Relaxed structures from a DFT study of Si at the Σ11 (113)[1-10] symmetric tilt grain boundary in fcc Rh

They can include metastable forms and reference structures, such as a clean host or a free molecule. Learned potentials proposed many of the starting structures, and made any amorphous part.

A bicrystal and its third vector (Rh167Si), relaxed in r2SCAN:
168
Lattice="9.4061 4.4566 0.0011 0 8.9132 0.0023 0 0.0072 27.7257" pbc="T T T"
Rh 1.342 3.237 -0.001
Rh 6.717 3.24 -0.001
Rh 2.685 7.696 0
Rh 5.373 7.696 0.001
Rh 8.061 7.695 0
Rh 1.342 5.669 1.266
Rh 4.029 5.669 1.267
Rh 6.716 5.67 1.268
Rh 9.404 5.669 1.268
Rh 2.686 10.125 1.27
Rh 5.374 10.126 1.268
Rh 8.062 10.126 1.267
Rh 2.686 3.652 2.324
Rh 5.373 3.653 2.324
Rh 1.342 8.106 2.325
Rh 4.031 8.106 2.325
Rh 6.718 8.109 2.326
Rh 9.404 8.108 2.324
Rh 8.059 12.563 2.325
Rh 1.342 1.629 3.505
Rh 2.687 6.085 3.508
Rh 5.377 6.087 3.509
Rh 8.061 6.085 3.506
Rh 4.03 10.542 3.506
Rh 6.713 10.543 3.509
Rh 9.404 10.541 3.508
Rh 1.342 4.052 4.646
Rh 4.029 4.052 4.642
Rh 6.717 4.052 4.643
Rh 2.686 8.508 4.645
Rh 5.373 8.509 4.646
Rh 8.062 8.509 4.644
Rh 9.405 12.965 4.645
Rh 0.001 2.028 5.787
Rh 2.684 2.028 5.788
Rh 1.342 6.483 5.79
Rh 4.03 6.484 5.79
Rh 6.72 6.484 5.793
Rh 5.371 10.941 5.793
Rh 8.061 10.941 5.79
Rh 2.687 4.459 6.938
Rh 5.374 4.46 6.935
Rh 8.062 4.459 6.933
Rh 1.342 8.918 6.942
Rh 4.028 8.916 6.933
Rh 6.717 8.916 6.935
Rh 9.404 8.915 6.938
Rh 1.342 2.439 8.087
Rh 4.036 2.432 8.068
Rh 2.689 6.891 8.083
Rh 5.375 6.887 8.083
Rh 8.054 6.889 8.07
Rh 6.715 11.344 8.083
Rh 9.402 11.348 8.083
Rh 0.003 0.415 9.226
Rh 1.342 4.875 9.228
Rh 4.027 4.866 9.23
Rh 6.719 4.862 9.229
Rh 2.681 9.328 9.23
Rh 5.372 9.319 9.229
Rh 8.064 9.323 9.23
Rh 0.013 2.84 10.37
Rh 2.671 2.84 10.371
Rh 5.365 2.84 10.36
Rh 1.342 7.28 10.368
Rh 4.027 7.301 10.358
Rh 6.726 7.297 10.363
Rh 8.063 11.757 10.358
Rh 5.364 5.272 11.545
Rh 8.061 5.275 11.535
Rh 4.029 9.732 11.535
Rh 6.727 9.729 11.545
Rh 1.342 0.848 11.57
Rh 0.015 5.247 11.568
Rh 2.669 5.247 11.57
Si 1.343 3.237 12.544
Rh 4.008 3.236 12.601
Rh 6.721 3.254 12.593
Rh 2.69 7.715 12.596
Rh 5.369 7.711 12.595
Rh 8.083 7.693 12.603
Rh 9.401 12.172 12.596
Rh 1.342 5.714 13.864
Rh 4.036 5.682 13.865
Rh 6.713 5.689 13.865
Rh 9.389 5.703 13.85
Rh 5.378 10.145 13.865
Rh 8.055 10.139 13.865
Rh 2.702 10.16 13.853
Rh 1.342 3.301 14.961
Rh 4.04 3.269 15.135
Rh 6.722 3.266 15.129
Rh 2.688 7.727 15.129
Rh 5.368 7.723 15.132
Rh 8.051 7.726 15.137
Rh 9.403 12.184 15.129
Rh 1.342 0.846 16.157
Rh 0.008 5.276 16.174
Rh 2.677 5.276 16.175
Rh 5.375 5.285 16.188
Rh 8.068 5.286 16.187
Rh 4.023 9.743 16.187
Rh 6.716 9.741 16.188
Rh 0.005 2.849 17.354
Rh 2.679 2.849 17.355
Rh 5.376 2.85 17.363
Rh 1.342 7.302 17.361
Rh 4.026 7.305 17.367
Rh 6.715 7.306 17.365
Rh 8.065 11.762 17.367
Rh 0.003 0.427 18.494
Rh 1.342 4.882 18.495
Rh 4.027 4.883 18.498
Rh 6.719 4.881 18.504
Rh 2.682 9.34 18.497
Rh 5.372 9.338 18.504
Rh 8.064 9.339 18.498
Rh 1.342 2.452 19.636
Rh 4.026 2.452 19.638
Rh 2.686 6.907 19.646
Rh 5.373 6.905 19.646
Rh 8.065 6.908 19.64
Rh 6.718 11.362 19.646
Rh 9.404 11.364 19.646
Rh 2.686 4.475 20.791
Rh 5.373 4.475 20.79
Rh 8.063 4.475 20.791
Rh 1.342 8.932 20.791
Rh 4.028 8.931 20.791
Rh 6.717 8.931 20.79
Rh 9.405 8.932 20.791
Rh 0 2.044 21.935
Rh 2.684 2.044 21.936
Rh 1.342 6.5 21.935
Rh 4.03 6.498 21.938
Rh 6.721 6.5 21.93
Rh 5.37 10.957 21.93
Rh 8.061 10.955 21.938
Rh 1.342 4.068 23.08
Rh 4.029 4.068 23.078
Rh 6.717 4.067 23.077
Rh 2.686 8.524 23.081
Rh 5.373 8.524 23.079
Rh 8.061 8.524 23.08
Rh 9.405 12.981 23.081
Rh 1.342 1.645 24.219
Rh 2.687 6.1 24.22
Rh 5.375 6.1 24.219
Rh 8.06 6.101 24.218
Rh 4.03 10.558 24.218
Rh 6.715 10.557 24.219
Rh 9.404 10.557 24.22
Rh 2.686 3.666 25.401
Rh 5.373 3.666 25.397
Rh 1.342 8.122 25.399
Rh 4.031 8.122 25.4
Rh 6.717 8.123 25.399
Rh 9.404 8.123 25.401
Rh 8.06 12.579 25.4
Rh 1.342 5.684 26.458
Rh 4.03 5.684 26.459
Rh 6.717 5.684 26.458
Rh 9.404 5.684 26.458
Rh 2.687 10.14 26.46
Rh 5.373 10.141 26.457
Rh 8.06 10.141 26.459
Rh 4.03 3.246 27.723
Rh 9.405 12.16 27.725

A bicrystal and its third vector (Rh71Si), relaxed in r2SCAN:
72
Lattice="4.0312 4.4566 0.0019 -4.0312 4.4566 0.0021 -0.0008 0.0124 27.7029" pbc="T T T"
Rh -1.343 3.239 -0.001
Rh 1.344 3.238 0.003
Rh 0 7.696 0.001
Rh 0 1.211 1.265
Rh -1.344 5.668 1.269
Rh 1.344 5.668 1.269
Rh -0.001 3.649 2.326
Rh 2.689 3.649 2.327
Rh -2.687 3.651 2.326
Rh -1.348 1.627 3.507
Rh 1.344 1.628 3.507
Rh 0.004 6.083 3.509
Rh -1.344 4.049 4.644
Rh 1.344 4.049 4.646
Rh 0 8.506 4.646
Rh 0.001 2.025 5.786
Rh -1.344 6.481 5.791
Rh 1.344 6.483 5.801
Rh -2.687 4.461 6.942
Rh -0.003 4.455 6.936
Rh 2.69 4.455 6.936
Rh -1.35 2.427 8.076
Rh 1.344 2.433 8.083
Rh 0.007 6.884 8.078
Rh 0.007 0.411 9.233
Rh -1.351 4.867 9.237
Rh 1.344 4.865 9.231
Rh 0.018 2.848 10.363
Rh -1.361 7.305 10.367
Rh 1.344 7.289 10.371
Rh -2.688 5.292 11.564
Rh 0.018 5.257 11.557
Rh 2.668 5.256 11.558
Si 1.342 3.238 12.54
Rh -1.315 3.24 12.594
Rh -0.028 7.696 12.596
Rh -0.004 1.238 13.839
Rh -1.342 5.697 13.842
Rh 1.343 5.705 13.855
Rh 1.342 3.302 14.961
Rh -1.35 3.28 15.124
Rh 0.003 7.736 15.126
Rh -2.689 5.307 16.152
Rh 0.006 5.285 16.163
Rh 2.679 5.285 16.163
Rh 0.006 2.855 17.339
Rh -1.353 7.312 17.343
Rh 1.342 7.309 17.344
Rh 0.002 0.433 18.472
Rh -1.348 4.889 18.476
Rh 1.342 4.886 18.481
Rh -1.34 2.457 19.619
Rh 1.343 2.457 19.621
Rh -0.006 6.913 19.621
Rh -2.689 4.483 20.771
Rh -0.002 4.481 20.771
Rh 2.687 4.481 20.77
Rh -0.001 2.049 21.916
Rh -1.345 6.506 21.92
Rh 1.343 6.509 21.904
Rh -1.345 4.074 23.057
Rh 1.343 4.075 23.058
Rh -0.001 8.531 23.059
Rh -1.347 1.651 24.197
Rh 1.342 1.652 24.199
Rh 0.001 6.108 24.199
Rh -2.689 3.675 25.377
Rh -0.002 3.675 25.375
Rh 2.687 3.674 25.377
Rh -0.002 1.236 26.437
Rh -1.344 5.692 26.441
Rh 1.342 5.692 26.438
